Relaxed structures: Pnma Fe3C(010) on Fm-3m Au(111)

2 cells of Fe3C(010) on 6 of Au(111), with [100] along [1-21]; the film is strained by −2.6% and −3.9% in the plane and +3.6% along its normal. The learned potential PET-MAD placed the film on the substrate, for up to three pairs of terminations. DFT then relaxed up to 6 Å on each side of the interface, with the rest of the substrate held and the rest of the film rigid, and the same atoms of each slab alone.

The interface (30 Au, 16 C and 48 Fe atoms), relaxed in r2SCAN+rVV10:
94
Lattice="0 5.0357 0 -8.722 0 0 0 0 38.4" pbc="T T F"
Au -8.721 1.676 7.286
Au -5.813 1.676 7.286
Au -2.906 1.676 7.286
Au -7.267 4.194 7.286
Au -4.359 4.194 7.286
Au -1.452 4.194 7.286
Au -7.268 2.514 9.714
Au -4.361 2.514 9.714
Au -1.453 2.514 9.714
Au -5.814 5.032 9.714
Au -2.907 5.032 9.714
Au 0 5.032 9.714
Au -7.268 0.839 12.085
Au -4.361 0.839 12.085
Au -1.454 0.839 12.085
Au -5.815 3.357 12.085
Au -2.907 3.357 12.085
Au 0 3.357 12.085
Au -8.664 1.638 14.426
Au -2.974 1.655 14.411
Au -7.33 4.156 14.424
Au -4.297 4.173 14.412
Au -5.829 1.754 14.532
Au -1.443 4.272 14.534
Au -1.478 2.383 16.588
Au -5.798 4.902 16.587
Au -4.286 2.658 17.049
Au -2.991 0.14 17.055
Au -7.426 1.961 17.183
Au -8.572 4.479 17.183
Fe -5.284 1.068 18.842
Fe -1.009 1.107 18.799
Fe -6.261 3.623 18.798
Fe -1.983 3.586 18.844
Fe -7.542 0.583 19.61
Fe -8.448 3.102 19.611
Fe -3.169 0.572 19.762
Fe -4.1 3.09 19.76
C -0.01 1.574 20.918
Fe -6.28 2.34 20.92
Fe -1.821 2.328 20.925
C -7.258 4.091 20.918
Fe -5.447 4.845 20.923
Fe -0.987 4.858 20.921
C -4.487 1.524 21.023
C -2.781 4.042 21.022
Fe -7.632 0.526 22.183
Fe -3.26 0.512 22.214
Fe -8.358 3.044 22.183
Fe -4.008 3.031 22.213
Fe -5.466 1.307 23.044
Fe -1.802 3.825 23.045
Fe -1.097 1.309 23.059
Fe -6.171 3.827 23.058
C -6.633 0.292 24.299
C -2.272 0.292 24.299
Fe -7.616 1.987 24.299
Fe -3.255 1.987 24.299
C -4.997 2.81 24.299
C -0.636 2.81 24.299
Fe -8.374 4.505 24.299
Fe -4.013 4.505 24.299
Fe -5.433 1.297 25.573
Fe -1.072 1.297 25.573
Fe -6.196 3.815 25.573
Fe -1.835 3.815 25.573
Fe -7.614 0.544 26.401
Fe -3.253 0.544 26.401
Fe -8.377 3.062 26.401
Fe -4.016 3.062 26.401
C -4.452 1.549 27.675
C -0.091 1.549 27.675
Fe -6.194 2.372 27.675
Fe -1.833 2.372 27.675
C -7.177 4.067 27.675
C -2.816 4.067 27.675
Fe -5.435 4.89 27.675
Fe -1.074 4.89 27.675
Fe -7.614 0.544 28.949
Fe -3.253 0.544 28.949
Fe -8.377 3.062 28.949
Fe -4.016 3.062 28.949
Fe -5.433 1.297 29.777
Fe -1.072 1.297 29.777
Fe -6.196 3.815 29.777
Fe -1.835 3.815 29.777
C -6.633 0.292 31.051
C -2.272 0.292 31.051
Fe -7.616 1.987 31.051
Fe -3.255 1.987 31.051
C -4.997 2.81 31.051
C -0.636 2.81 31.051
Fe -8.374 4.505 31.051
Fe -4.013 4.505 31.051

The strained slab of Pnma Fe3C(010) alone (16 C and 48 Fe atoms), relaxed in r2SCAN+rVV10:
64
Lattice="0 5.0357 0 -8.722 0 0 0 0 25.6" pbc="T T F"
Fe -5.269 0.982 6.651
Fe -0.908 0.982 6.651
Fe -6.312 3.499 6.651
Fe -1.951 3.499 6.651
Fe -7.486 0.484 7.558
Fe -3.124 0.484 7.558
Fe -8.456 3.002 7.558
Fe -4.095 3.002 7.558
C -4.408 1.458 8.843
C -0.047 1.458 8.843
Fe -6.204 2.246 8.769
Fe -1.843 2.246 8.769
C -7.173 3.976 8.844
C -2.812 3.976 8.844
Fe -5.377 4.764 8.768
Fe -1.016 4.764 8.768
Fe -7.607 0.423 10.059
Fe -3.246 0.423 10.059
Fe -8.335 2.94 10.058
Fe -3.974 2.94 10.058
Fe -5.44 1.216 10.91
Fe -1.079 1.216 10.91
Fe -6.141 3.734 10.91
Fe -1.78 3.734 10.91
C -6.609 0.201 12.163
C -2.248 0.201 12.163
Fe -7.592 1.896 12.163
Fe -3.231 1.896 12.163
C -4.973 2.719 12.163
C -0.612 2.719 12.163
Fe -8.35 4.414 12.163
Fe -3.989 4.414 12.163
Fe -5.409 1.206 13.437
Fe -1.048 1.206 13.437
Fe -6.172 3.724 13.437
Fe -1.811 3.724 13.437
Fe -7.59 0.453 14.265
Fe -3.229 0.453 14.265
Fe -8.353 2.971 14.265
Fe -3.992 2.971 14.265
C -4.428 1.458 15.539
C -0.067 1.458 15.539
Fe -6.17 2.281 15.539
Fe -1.809 2.281 15.539
C -7.153 3.976 15.539
C -2.792 3.976 15.539
Fe -5.411 4.799 15.539
Fe -1.05 4.799 15.539
Fe -7.59 0.453 16.813
Fe -3.229 0.453 16.813
Fe -8.353 2.971 16.813
Fe -3.992 2.971 16.813
Fe -5.409 1.206 17.641
Fe -1.048 1.206 17.641
Fe -6.172 3.724 17.641
Fe -1.811 3.724 17.641
C -6.609 0.201 18.915
C -2.248 0.201 18.915
Fe -7.592 1.896 18.915
Fe -3.231 1.896 18.915
C -4.973 2.719 18.915
C -0.612 2.719 18.915
Fe -8.35 4.414 18.915
Fe -3.989 4.414 18.915

The interface (30 Au, 16 C and 48 Fe atoms), relaxed in r2SCAN+rVV10:
94
Lattice="0 5.0357 0 -8.722 0 0 0 0 38.4" pbc="T T F"
Au -8.721 1.676 7.025
Au -5.813 1.676 7.025
Au -2.906 1.676 7.025
Au -7.267 4.194 7.025
Au -4.359 4.194 7.025
Au -1.452 4.194 7.025
Au -7.268 2.514 9.453
Au -4.361 2.514 9.453
Au -1.453 2.514 9.453
Au -5.814 5.032 9.453
Au -2.907 5.032 9.453
Au 0 5.032 9.453
Au -7.268 0.839 11.824
Au -4.361 0.839 11.824
Au -1.454 0.839 11.824
Au -5.815 3.357 11.824
Au -2.907 3.357 11.824
Au 0 3.357 11.824
Au -8.7 1.649 14.196
Au -5.796 1.712 14.241
Au -2.944 1.658 14.201
Au -7.28 4.233 14.244
Au -4.381 4.168 14.198
Au -1.411 4.171 14.201
Au -1.425 2.364 16.512
Au -2.927 4.895 16.5
Au -5.782 0.079 16.598
Au -7.293 2.584 16.58
Au -4.308 2.489 17.09
Au -0.058 4.973 17.094
Fe -2.57 1.14 18.73
Fe -7.008 1.152 18.742
Fe -6.12 3.663 18.742
Fe -1.842 3.658 18.727
Fe -4.814 0.468 19.832
Fe -0.418 0.476 19.806
Fe -8.323 2.993 19.823
Fe -3.99 2.99 19.809
C -5.756 2.179 20.032
C -1.36 2.192 20.005
C -7.373 4.7 20.032
C -3.051 4.709 20.003
Fe -6.963 1.193 21.207
Fe -2.592 1.192 21.181
Fe -6.172 3.708 21.208
Fe -1.817 3.712 21.18
Fe -4.746 1.94 22.008
Fe -0.396 1.94 22.006
Fe -8.388 4.458 22.008
Fe -4.015 4.457 22.007
Fe -6.167 0.117 23.281
Fe -1.807 0.116 23.274
C -7.96 0.912 23.286
C -3.596 0.911 23.286
Fe -6.967 2.635 23.282
Fe -2.604 2.633 23.273
C -5.174 3.43 23.286
C -0.815 3.429 23.286
Fe -4.768 1.934 24.539
Fe -0.407 1.934 24.539
Fe -8.366 4.452 24.539
Fe -4.005 4.452 24.539
Fe -6.948 1.18 25.367
Fe -2.587 1.18 25.367
Fe -6.185 3.698 25.367
Fe -1.824 3.698 25.367
Fe -4.765 0.491 26.641
Fe -0.404 0.491 26.641
C -5.748 2.185 26.641
C -1.387 2.185 26.641
Fe -8.368 3.009 26.641
Fe -4.007 3.009 26.641
C -7.385 4.703 26.641
C -3.024 4.703 26.641
Fe -6.948 1.18 27.915
Fe -2.587 1.18 27.915
Fe -6.185 3.698 27.915
Fe -1.824 3.698 27.915
Fe -4.768 1.934 28.743
Fe -0.407 1.934 28.743
Fe -8.366 4.452 28.743
Fe -4.005 4.452 28.743
Fe -6.187 0.105 30.017
Fe -1.826 0.105 30.017
C -7.929 0.928 30.017
C -3.568 0.928 30.017
Fe -6.946 2.623 30.017
Fe -2.585 2.623 30.017
C -5.204 3.446 30.017
C -0.843 3.446 30.017
Fe -4.768 1.934 31.291
Fe -0.407 1.934 31.291
Fe -8.366 4.452 31.291
Fe -4.005 4.452 31.291

The strained slab of Pnma Fe3C(010) alone (16 C and 48 Fe atoms), relaxed in r2SCAN+rVV10:
64
Lattice="0 5.0357 0 -8.722 0 0 0 0 25.92" pbc="T T F"
Fe -7.05 1.16 6.742
Fe -2.689 1.16 6.742
Fe -6.085 3.682 6.743
Fe -1.724 3.682 6.743
Fe -4.816 0.463 7.818
Fe -0.455 0.463 7.818
Fe -8.318 2.981 7.818
Fe -3.957 2.981 7.818
C -5.741 2.177 7.962
C -1.381 2.177 7.962
C -7.394 4.695 7.964
C -3.033 4.695 7.964
Fe -6.963 1.184 9.2
Fe -2.602 1.184 9.2
Fe -6.171 3.701 9.2
Fe -1.81 3.701 9.2
Fe -4.761 1.92 10.007
Fe -0.4 1.92 10.007
Fe -8.373 4.437 10.007
Fe -4.013 4.437 10.007
Fe -6.165 0.102 11.286
Fe -1.804 0.102 11.286
C -7.962 0.9 11.288
C -3.6 0.9 11.288
Fe -6.969 2.62 11.286
Fe -2.608 2.62 11.286
C -5.174 3.418 11.289
C -0.813 3.418 11.289
Fe -4.769 1.923 12.546
Fe -0.407 1.923 12.546
Fe -8.367 4.441 12.546
Fe -4.005 4.441 12.546
Fe -6.949 1.169 13.374
Fe -2.588 1.169 13.374
Fe -6.186 3.687 13.374
Fe -1.825 3.687 13.374
Fe -4.766 0.48 14.648
Fe -0.405 0.48 14.648
C -5.749 2.174 14.648
C -1.388 2.174 14.648
Fe -8.369 2.998 14.648
Fe -4.008 2.998 14.648
C -7.386 4.692 14.648
C -3.025 4.692 14.648
Fe -6.949 1.169 15.922
Fe -2.588 1.169 15.922
Fe -6.186 3.687 15.922
Fe -1.825 3.687 15.922
Fe -4.769 1.923 16.75
Fe -0.407 1.923 16.75
Fe -8.367 4.441 16.75
Fe -4.005 4.441 16.75
Fe -6.188 0.094 18.024
Fe -1.827 0.094 18.024
C -7.93 0.917 18.024
C -3.569 0.917 18.024
Fe -6.947 2.612 18.024
Fe -2.586 2.612 18.024
C -5.205 3.435 18.024
C -0.844 3.435 18.024
Fe -4.769 1.923 19.298
Fe -0.407 1.923 19.298
Fe -8.367 4.441 19.298
Fe -4.005 4.441 19.298
